Relaxed structures: amorphous Fe85B10Ni5

A learned potential made each cell by melting and quenching, and DFT then relaxed it at 0 K.

A cell of the glass, with its volume free (10 B, 85 Fe and 5 Ni atoms), relaxed in r2SCAN:
100
Lattice="10.4215 0 0 0 10.4215 0 0 0 10.4215" pbc="T T T"
Fe 0.94 1.543 0.033
Fe 6.271 5.471 0.186
Fe 0.891 6.667 0.443
Fe 1.999 8.853 0.396
Fe 0.572 4.103 0.54
Fe 6.187 7.985 0.537
Fe 3.256 0.601 0.577
Fe 8.004 9.945 0.58
Fe 5.692 0.149 0.743
Ni 6.338 2.865 0.734
Fe 3.739 7.039 0.949
B 9.693 0.47 1.281
Fe 2.514 2.854 1.343
Fe 8.105 4.075 1.511
Fe 4.596 4.394 1.508
Fe 8.175 6.84 1.556
Fe 9.945 8.683 1.671
Fe 10.18 2.294 2.031
Fe 1.259 0.069 2.136
Fe 4.74 1.868 2.142
Fe 7.582 1.466 2.163
Fe 2.411 5.324 2.179
Fe 9.994 5.315 2.327
Fe 4.141 9.224 2.259
Fe 5.796 6.62 2.547
Fe 1.633 7.74 2.496
Fe 7.108 8.934 2.615
Fe 9.05 10.318 3.29
Fe 1.065 3.644 3.418
Fe 6.19 3.709 3.392
Ni 3.573 3.465 3.538
B 4.499 5.217 3.555
B 0.938 5.999 3.591
B 0.437 9.153 3.565
Fe 5.806 0.227 3.669
Fe 2.93 1.247 3.67
Fe 8.881 3.193 3.733
Fe 7.963 5.445 3.665
Fe 3.749 7.19 3.703
Fe 9.541 7.451 3.804
B 7.309 7.378 3.973
Fe 0.396 1.196 4.2
Fe 2.376 9.512 4.262
Fe 2.566 5.263 4.666
Fe 5.491 8.511 4.725
Fe 7.55 1.491 4.935
Fe 5.085 2.089 4.927
Fe 5.957 6.001 4.894
Fe 1.602 7.351 4.946
Fe 10.156 5.017 5.027
Fe 7.864 9.129 5.104
B 3.553 8.398 5.496
Fe 7.443 3.928 5.621
Fe 10.373 9.004 5.56
Fe 1.908 3.056 5.66
Fe 4.503 4.221 5.742
Fe 3.982 0.169 5.906
Fe 9.911 2.774 5.908
Fe 8.282 6.609 5.863
Fe 1.575 0.559 6.16
Fe 9.284 0.458 6.303
Fe 4.139 6.649 6.467
Fe 0.289 6.613 6.711
Fe 6.589 0.1 6.781
Ni 6.441 7.787 6.833
Fe 2.055 8.653 6.848
Fe 2.34 5.174 7.083
B 0.491 4.112 7.168
Fe 6.292 5.293 7.205
Fe 3.321 2.243 7.327
Fe 5.73 2.557 7.284
Ni 8.93 4.865 7.398
Fe 8.732 8.527 7.428
Fe 8.134 2.253 7.479
Fe 4.406 8.843 7.457
B 0.244 9.907 7.6
Fe 0.526 1.589 8.01
Fe 4.37 4.547 8.317
B 9.381 6.655 8.343
Fe 8.677 0.143 8.644
Fe 4.539 0.559 8.608
Fe 0.483 8.082 8.571
Fe 2.245 10.117 8.64
Fe 0.65 5.483 8.806
Fe 7.406 6.639 8.758
Fe 2.694 7.219 8.822
Fe 1.913 3.406 8.907
Ni 9.858 3.361 8.907
Fe 5.053 6.896 8.919
Fe 6.544 9.18 8.891
Fe 7.188 3.851 9.066
Fe 6.679 1.324 9.273
B 2.72 1.591 9.253
Fe 4.402 2.691 9.919
Fe 8.829 7.997 9.943
Fe 4.216 8.992 9.955
Fe 0.024 9.911 9.964
Fe 9.022 5.356 10.083
Fe 2.902 5.085 10.199
Fe 8.774 2.017 10.397

A cell of the glass, with its volume free (10 B, 85 Fe and 5 Ni atoms), relaxed in r2SCAN:
100
Lattice="10.4302 0 0 0 10.4302 0 0 0 10.4302" pbc="T T T"
Fe 5.436 4.787 0.129
Fe 1.999 7.151 0.325
Fe 3.689 2.583 0.449
Fe 2.929 4.927 0.424
B 8.879 10.427 0.516
Fe 8.499 8.261 0.637
Fe 0.331 9.479 0.643
Fe 4.433 8.812 0.686
Fe 9.888 3.466 0.848
B 0.943 5.21 0.962
Fe 7.753 1.506 1.183
Fe 8.03 5.754 1.17
Fe 2.318 0.51 1.255
Fe 4.238 6.606 1.407
Fe 5.318 0.521 1.489
Fe 0.007 7.22 1.594
Fe 5.808 2.971 1.753
Fe 10.212 1.11 1.872
Fe 1.68 3.412 1.985
Fe 6.346 8.272 2.113
Fe 2.523 8.621 2.215
Fe 7.983 3.421 2.539
Fe 6.126 5.557 2.539
Fe 3.961 4.344 2.563
Fe 10.034 5.15 2.615
Fe 8.38 9.903 2.579
Fe 2.049 6.122 2.699
B 1.471 1.539 2.949
Fe 3.74 1.798 2.861
Fe 8.46 7.441 3.141
B 8.588 1.48 3.273
Fe 0.355 8.987 3.267
Fe 10.233 2.944 3.489
Fe 6.398 1.184 3.556
Fe 4.516 7.214 3.618
Fe 4.498 9.751 3.757
B 6.631 6.994 4.001
Fe 7.941 5.233 4.051
Fe 2.231 10.427 4.125
Fe 5.844 3.452 4.237
Fe 6.765 8.974 4.418
Fe 10.352 0.698 4.504
Fe 1.155 4.652 4.487
Fe 10.362 6.86 4.501
Fe 2.176 2.557 4.558
Fe 2.527 7.811 4.742
Fe 3.433 5.069 4.805
Fe 8.325 2.734 4.968
Fe 7.967 0.45 5.12
Fe 4.265 1.565 5.203
Fe 5.627 5.702 5.194
Fe 9.058 8.833 5.222
Fe 9.518 4.854 5.752
Fe 0.194 2.7 5.961
Fe 7.735 6.87 5.982
Fe 5.074 7.916 5.985
Fe 0.838 9.038 5.998
Fe 3.39 9.69 6.138
Fe 5.672 10.299 6.077
Fe 7.189 4.351 6.271
Fe 1.542 6.133 6.262
Fe 1.847 1.038 6.508
Fe 4.812 3.723 6.51
Fe 6.688 1.902 6.729
Ni 2.421 3.525 6.92
Fe 9.526 0.613 6.984
Fe 3.78 5.982 7.052
Fe 10.01 6.908 7.161
Ni 7.459 9.556 7.335
B 9.489 8.9 7.353
Fe 4.299 1.457 7.599
Fe 8.851 2.927 7.654
Fe 2.448 8.021 7.673
Fe 0.303 4.383 7.778
Fe 5.997 6.087 7.893
B 0.613 2.152 7.961
Fe 8.459 5.243 8.044
B 2.992 10.217 8.072
B 6.031 0.385 8.328
Fe 4.952 8.856 8.342
Fe 0.844 10.102 8.313
Fe 6.386 3.736 8.421
Fe 7.997 7.516 8.649
Fe 1.837 5.817 8.737
Fe 3.871 4.027 8.78
Fe 7.856 1.238 9.03
Ni 2.283 1.515 9.022
Ni 9.063 9.67 9.146
Fe 0.205 7.893 9.199
Fe 4.016 6.749 9.375
B 7.22 5.526 9.605
Fe 4.277 0.343 9.731
Fe 10.207 1.455 9.804
Fe 1.322 3.494 9.793
Fe 2.502 9.263 9.835
Fe 5.826 2.021 9.877
Fe 9.887 5.693 9.963
Fe 6.734 9.768 10.151
Ni 7.787 3.64 10.285
Fe 6.213 7.226 10.33

A cell of the glass, with its volume free (10 B, 85 Fe and 5 Ni atoms), relaxed in r2SCAN:
100
Lattice="10.4327 0 0 0 10.4327 0 0 0 10.4327" pbc="T T T"
Fe 1.479 2.155 0.003
Ni 2.844 8.848 0.096
Fe 7.813 5.111 0.302
Fe 6.957 7.474 0.329
Fe 9.178 9.941 0.279
Fe 1.014 10.345 0.641
Fe 3.5 0.763 0.738
Fe 7.758 1.784 0.667
Fe 3.37 4.844 0.828
Fe 5.001 8.943 0.976
Fe 5.814 3.562 1.174
Ni 9.961 5.625 1.437
Fe 0.901 8.017 1.558
Fe 8.903 7.955 1.557
Fe 9.877 1.61 1.726
Fe 0.822 3.66 1.7
Fe 5.678 6.059 1.719
Fe 5.736 0.768 1.904
Fe 3.64 2.749 2.013
Fe 3.503 7.29 2.077
Fe 8.215 3.677 2.162
Fe 2.706 9.581 2.401
Fe 7.871 10.105 2.372
Fe 1.702 1.394 2.578
Fe 1.587 5.873 2.59
Fe 8.02 6.094 2.827
Fe 6.222 8.274 2.848
Fe 10.34 9.751 2.982
B 6.346 4.68 3.119
Fe 4.197 4.816 3.167
Fe 5.878 2.633 3.526
Fe 4.016 0.949 3.627
Fe 8.171 1.721 3.616
Fe 10.111 7.068 3.632
Fe 1.958 3.89 3.812
Fe 10.008 4.399 3.767
Fe 1.909 7.851 4.114
B 3.914 3.055 4.209
Fe 0.057 1.431 4.335
Fe 4.487 6.904 4.329
Fe 8.164 8.361 4.284
B 2.705 5.84 4.351
Fe 4.154 9.171 4.408
Fe 7.681 4.128 4.539
B 8.679 10.392 4.514
Fe 6.395 0.11 4.591
Fe 1.923 10.18 4.609
Fe 6.632 6.324 4.719
B 9.13 2.863 5.005
B 6.122 8.377 4.954
Fe 2.381 2.033 5.129
Fe 5.367 4.331 5.252
Fe 0.915 5.809 5.508
Fe 8.924 5.961 5.521
Fe 10.161 9.311 5.482
Fe 4.682 2.032 5.864
Fe 0.462 3.342 5.963
Fe 3.068 4.397 5.953
Fe 7.031 2.349 6.116
Fe 3.036 6.906 6.2
Fe 9.176 1.311 6.37
Fe 3.464 0.151 6.647
Fe 1.062 0.841 6.62
B 8.809 3.604 6.567
Fe 4.984 8.685 6.629
Fe 7.934 9.783 6.561
Fe 7.239 7.56 6.65
Fe 7.128 4.853 6.836
Fe 1.631 8.815 6.831
Fe 5.118 6.141 7.243
Fe 9.709 7.575 7.236
B 1.395 4.478 7.399
Fe 6.033 0.529 7.503
Fe 2.529 2.651 7.634
Ni 5.145 3.475 7.682
Ni 9.77 4.888 7.776
Fe 1.29 6.486 7.961
B 4.249 1.576 8.106
Fe 10.116 10.161 8.143
Fe 0.018 2.449 8.261
Fe 3.273 7.951 8.412
Fe 3.26 5.135 8.513
Fe 7.674 6.262 8.611
Fe 8.196 1.065 8.739
Fe 7.713 3.473 8.676
Fe 5.894 8.129 8.743
Fe 2.176 0.338 8.826
Fe 8.307 8.668 8.865
Fe 4.505 10.098 9.118
Fe 0.77 8.472 9.328
Fe 5.869 1.925 9.561
Fe 1.226 4.413 9.573
Fe 5.641 4.947 9.583
Fe 3.717 2.876 9.802
Fe 9.796 6.558 9.774
B 9.971 1.278 9.981
Ni 4.39 6.856 10.191
Fe 6.744 10.054 10.219
Fe 9.53 3.405 10.342
Fe 1.931 6.578 10.382

A cell of the glass, with its volume free (10 B, 85 Fe and 5 Ni atoms), relaxed in r2SCAN:
100
Lattice="10.4218 0 0 0 10.4218 0 0 0 10.4218" pbc="T T T"
Fe 6.828 4.981 0.025
Fe 4.276 1.117 0.063
Fe 3.216 4.962 0.068
Fe 1.247 6.713 0.099
Fe 9.4 6.074 0.293
Fe 3.496 7.595 0.349
Fe 6.892 10.147 0.363
Fe 2.101 2.681 0.525
B 0.107 8.424 0.705
B 0.216 1.427 0.779
Fe 5.01 3.274 0.774
Fe 9.531 3.45 0.833
Ni 5.922 7.634 1.017
Fe 2.13 0.408 1.356
Fe 1.025 4.735 1.366
Fe 4.55 9.663 1.383
Fe 8.504 8.551 1.528
Fe 4.934 5.577 1.715
Fe 8.673 1.364 1.822
Fe 7.329 3.654 2.039
Fe 7.66 6.221 1.955
Fe 1.896 8.562 2.1
Fe 10.383 10.118 2.087
Fe 6.206 1.288 2.22
Fe 2.527 6.224 2.26
Fe 10.392 7.031 2.355
Fe 3.788 1.681 2.477
Fe 3.153 3.932 2.475
Fe 0.789 2.52 2.651
Ni 9.56 4.911 2.751
Fe 4.14 7.695 2.918
Fe 6.251 8.904 3.008
B 9.019 2.937 3.055
Fe 5.486 3.516 3.428
Ni 3.914 9.983 3.562
Fe 1.753 0.403 3.739
Fe 6.026 6.445 3.712
Fe 7.965 10.278 3.66
B 1.405 7.052 3.88
Fe 8.292 7.613 3.933
Fe 1.457 4.85 4.052
Fe 0.075 8.802 4.073
Fe 9.816 1.151 4.199
Fe 7.749 4.841 4.197
Fe 3.959 5.361 4.412
Fe 5.659 0.585 4.649
Fe 7.514 2.389 4.62
Fe 3.723 2.678 4.708
Fe 9.848 3.627 4.741
Fe 2.345 8.595 4.834
Fe 1.462 2.399 5.23
Fe 10.069 6.358 5.16
Fe 4.639 8.101 5.331
Fe 6.904 8.869 5.504
Ni 6.935 6.43 5.813
Fe 9.095 9.555 5.776
Fe 0.81 0.059 5.898
Fe 3.207 0.225 5.885
Fe 5.979 4.188 5.942
Fe 2.2 6.477 5.865
Fe 7.441 0.766 6.512
Fe 9.578 1.968 6.537
Fe 8.654 4.626 6.486
Fe 3.202 4.075 6.625
Fe 0.817 4.441 6.554
Fe 5.165 2.041 6.687
B 3.122 2.056 6.776
Fe 4.538 6.01 6.883
Fe 0.723 8.19 6.944
Fe 8.591 7.551 7.045
Fe 5.327 9.967 6.957
Fe 3.347 8.363 7.527
Fe 5.997 7.759 7.56
Fe 1.285 2.091 7.681
Fe 7.578 2.89 7.749
B 1.711 10.006 7.674
B 9.973 3.553 7.873
Fe 7.018 5.582 8.01
Fe 10.226 6.061 8.049
Fe 10.009 10.289 7.985
Fe 7.547 9.472 8.222
Fe 3.496 0.392 8.268
Fe 2.3 6.36 8.364
B 3.655 4.837 8.474
Fe 5.448 3.845 8.573
B 8.175 0.969 8.702
Fe 6.008 1.09 8.754
Fe 3.391 2.752 8.822
Fe 1.093 4.285 9.226
Ni 8.774 4.433 9.169
Fe 9.753 2.101 9.337
Fe 4.96 6.379 9.312
Fe 9.675 8.086 9.258
Fe 5.118 9.081 9.406
Fe 1.555 8.824 9.459
Fe 1.503 0.77 9.568
Fe 7.399 7.448 9.674
B 3.2 9.766 10.205
Fe 7.302 2.38 10.313
Fe 9.333 10.254 10.282
